Relaxed structures: Im-3m Ta(100) on F-43m ZnS(100)

5 cells of Ta(100) on 4 of ZnS(100), with [012] along [01-1]; the film is strained by +3.1% and +3.1% in the plane and −4.2% along its normal. The learned potential PET-MAD placed the film on the substrate, for up to three pairs of terminations. DFT then relaxed up to 6 Å on each side of the interface, with the rest of the substrate held and the rest of the film rigid, and the same atoms of each slab alone.

The interface (S28Ta35Zn28), relaxed in r2SCAN+rVV10:
91
Lattice="0 7.595 0 -7.595 0 0 0 0 43.2" pbc="T T F"
S -0.004 1.899 7.107
S -3.802 5.696 7.107
Zn -0.004 0.452 8.716
Zn -0.002 3.349 8.714
Zn -3.801 4.25 8.716
Zn -3.8 7.146 8.714
S -5.699 0.003 9.978
S -1.905 0.003 9.979
S -5.702 3.801 9.979
S -1.901 3.8 9.978
Zn -5.673 1.902 11.332
Zn -1.927 1.902 11.334
Zn -5.725 5.699 11.334
Zn -1.876 5.699 11.332
S -3.8 1.899 12.689
S -0.003 1.899 12.66
S -3.8 5.696 12.66
S -0.003 5.697 12.689
Zn -3.798 0 14.015
Zn 0 0 14.015
Zn -3.798 3.798 14.015
Zn 0 3.798 14.015
S -5.696 0 15.357
S -1.899 0 15.357
S -5.696 3.798 15.357
S -1.899 3.798 15.357
Zn -5.696 1.899 16.7
Zn -1.899 1.899 16.7
Zn -5.696 5.696 16.7
Zn -1.899 5.696 16.7
S -3.798 1.899 18.043
S 0 1.899 18.043
S -3.798 5.696 18.043
S 0 5.696 18.043
Zn -3.798 0 19.385
Zn 0 0 19.385
Zn -3.798 3.798 19.385
Zn 0 3.798 19.385
S -5.645 3.818 20.74
S -1.938 3.83 20.694
S -5.655 7.565 20.715
S -1.949 7.573 20.77
Zn -5.528 1.868 22
Zn -2.03 1.958 22.006
Zn -5.558 5.727 22.142
Zn -2.078 5.635 22.157
S -7.567 1.898 23.077
S -0.01 5.605 23.163
S -3.774 1.994 23.625
S -3.83 5.697 23.723
Zn -0.49 0.009 24.227
Zn -7.052 3.61 24.445
Zn -4.529 3.792 25.133
Zn -2.794 0.758 25.368
S -5.997 6.922 25.885
S -1.433 5.255 25.984
Ta -3.724 6.054 26.631
Ta -5.342 1.552 26.761
Ta -6.712 4.627 26.849
Ta -2.051 3.063 26.883
Ta -0.68 7.52 26.893
Ta -2.988 0.741 28.216
Ta -4.442 3.824 28.2
Ta -7.48 2.293 28.333
Ta -5.948 6.868 28.45
Ta -1.452 5.316 28.501
Ta -5.204 1.552 29.887
Ta -2.213 3.022 29.878
Ta -3.719 6.09 29.938
Ta -0.682 0.027 29.977
Ta -6.707 4.554 29.974
Ta -2.946 0.77 31.503
Ta -7.503 2.289 31.503
Ta -4.465 3.808 31.503
Ta -1.427 5.327 31.503
Ta -5.984 6.846 31.503
Ta -0.667 0.012 33.105
Ta -5.224 1.531 33.105
Ta -2.186 3.05 33.105
Ta -6.743 4.569 33.105
Ta -3.705 6.088 33.105
Ta -2.95 0.769 34.737
Ta -7.507 2.288 34.737
Ta -4.469 3.807 34.737
Ta -1.431 5.326 34.737
Ta -5.988 6.845 34.737
Ta -0.674 0.009 36.094
Ta -5.231 1.528 36.094
Ta -2.193 3.047 36.094
Ta -6.75 4.566 36.094
Ta -3.712 6.085 36.094

The strained slab of Im-3m Ta(100) alone (Ta35), relaxed in r2SCAN+rVV10:
35
Lattice="0 7.595 0 -7.595 0 0 0 0 22.4" pbc="T T F"
Ta -0.649 0.004 6.632
Ta -5.205 1.524 6.631
Ta -2.169 3.042 6.631
Ta -6.724 4.56 6.631
Ta -3.686 6.08 6.631
Ta -2.926 0.763 7.986
Ta -7.483 2.282 7.985
Ta -4.445 3.801 7.986
Ta -1.407 5.32 7.985
Ta -5.964 6.839 7.985
Ta -0.646 0.004 9.6
Ta -5.203 1.522 9.601
Ta -2.165 3.042 9.6
Ta -6.722 4.561 9.6
Ta -3.684 6.08 9.601
Ta -2.924 0.763 11.2
Ta -7.481 2.282 11.2
Ta -4.443 3.801 11.2
Ta -1.405 5.32 11.2
Ta -5.962 6.839 11.2
Ta -0.644 0.005 12.803
Ta -5.201 1.524 12.803
Ta -2.163 3.043 12.803
Ta -6.72 4.562 12.803
Ta -3.682 6.081 12.803
Ta -2.928 0.762 14.434
Ta -7.485 2.281 14.434
Ta -4.447 3.8 14.434
Ta -1.409 5.319 14.434
Ta -5.966 6.838 14.434
Ta -0.651 0.002 15.791
Ta -5.208 1.521 15.791
Ta -2.17 3.04 15.791
Ta -6.727 4.559 15.791
Ta -3.689 6.078 15.791

The interface (S28Ta35Zn28), relaxed in r2SCAN+rVV10:
91
Lattice="0 7.595 0 -7.595 0 0 0 0 40.96" pbc="T T F"
Zn -5.702 1.901 6.54
Zn -1.904 5.698 6.54
S -3.593 1.901 6.736
S -0.215 1.901 6.741
S -7.39 5.699 6.736
S -4.012 5.699 6.741
Zn -3.8 0.003 8.127
Zn -0.002 0.001 8.127
Zn -3.799 3.799 8.127
Zn -0.002 3.801 8.127
S -5.698 0.018 9.479
S -5.699 3.783 9.477
S -1.901 3.815 9.479
S -1.901 7.58 9.477
Zn -5.696 1.901 10.839
Zn -1.898 1.899 10.818
Zn -5.696 5.696 10.818
Zn -1.898 5.698 10.839
S -3.798 1.899 12.161
S 0 1.899 12.161
S -3.798 5.696 12.161
S 0 5.696 12.161
Zn -3.798 0 13.504
Zn 0 0 13.504
Zn -3.798 3.798 13.504
Zn 0 3.798 13.504
S -5.696 0 14.846
S -1.899 0 14.846
S -5.696 3.798 14.846
S -1.899 3.798 14.846
Zn -5.696 1.899 16.189
Zn -1.899 1.899 16.189
Zn -5.696 5.696 16.189
Zn -1.899 5.696 16.189
S -3.798 1.899 17.532
S 0 1.899 17.532
S -3.798 5.696 17.532
S 0 5.696 17.532
Zn -0.046 3.78 18.843
Zn -3.695 0 18.903
Zn -0.103 0.013 18.881
Zn -3.773 3.796 18.855
S -5.715 7.548 20.138
S -5.723 3.802 20.173
S -1.899 3.759 20.221
S -1.88 0.201 20.335
Zn -5.447 1.871 21.287
Zn -1.773 5.777 21.364
Zn -5.686 5.706 21.529
Zn -1.965 2.473 22.242
S -3.744 5.477 22.738
S -7.524 5.632 22.916
S -4.193 1.619 23.118
Zn -1.694 4.417 23.917
Zn -2.946 7.368 23.854
S -7.411 1.594 24.183
Ta -2.244 2.109 24.976
Ta -0.549 6.875 25.066
Ta -5.275 0.867 25.231
Ta -6.825 3.871 25.23
Ta -3.995 5.29 25.288
Ta -1.553 4.552 26.613
Ta -4.579 3.044 26.727
Ta -6.125 6.097 26.739
Ta -3.025 7.564 26.656
Ta -0.022 1.552 26.789
Ta -5.324 0.748 28.292
Ta -2.293 2.24 28.31
Ta -6.889 3.798 28.308
Ta -3.806 5.304 28.262
Ta -0.789 6.816 28.301
Ta -0.023 1.495 29.857
Ta -4.58 3.014 29.857
Ta -1.542 4.533 29.857
Ta -6.099 6.052 29.857
Ta -3.061 7.571 29.857
Ta -5.339 0.737 31.46
Ta -2.301 2.256 31.46
Ta -6.858 3.775 31.46
Ta -3.82 5.294 31.46
Ta -0.782 6.813 31.46
Ta -0.027 1.494 33.092
Ta -4.584 3.013 33.092
Ta -1.546 4.532 33.092
Ta -6.103 6.051 33.092
Ta -3.065 7.57 33.092
Ta -5.345 0.734 34.449
Ta -2.307 2.253 34.449
Ta -6.864 3.772 34.449
Ta -3.826 5.291 34.449
Ta -0.788 6.81 34.449
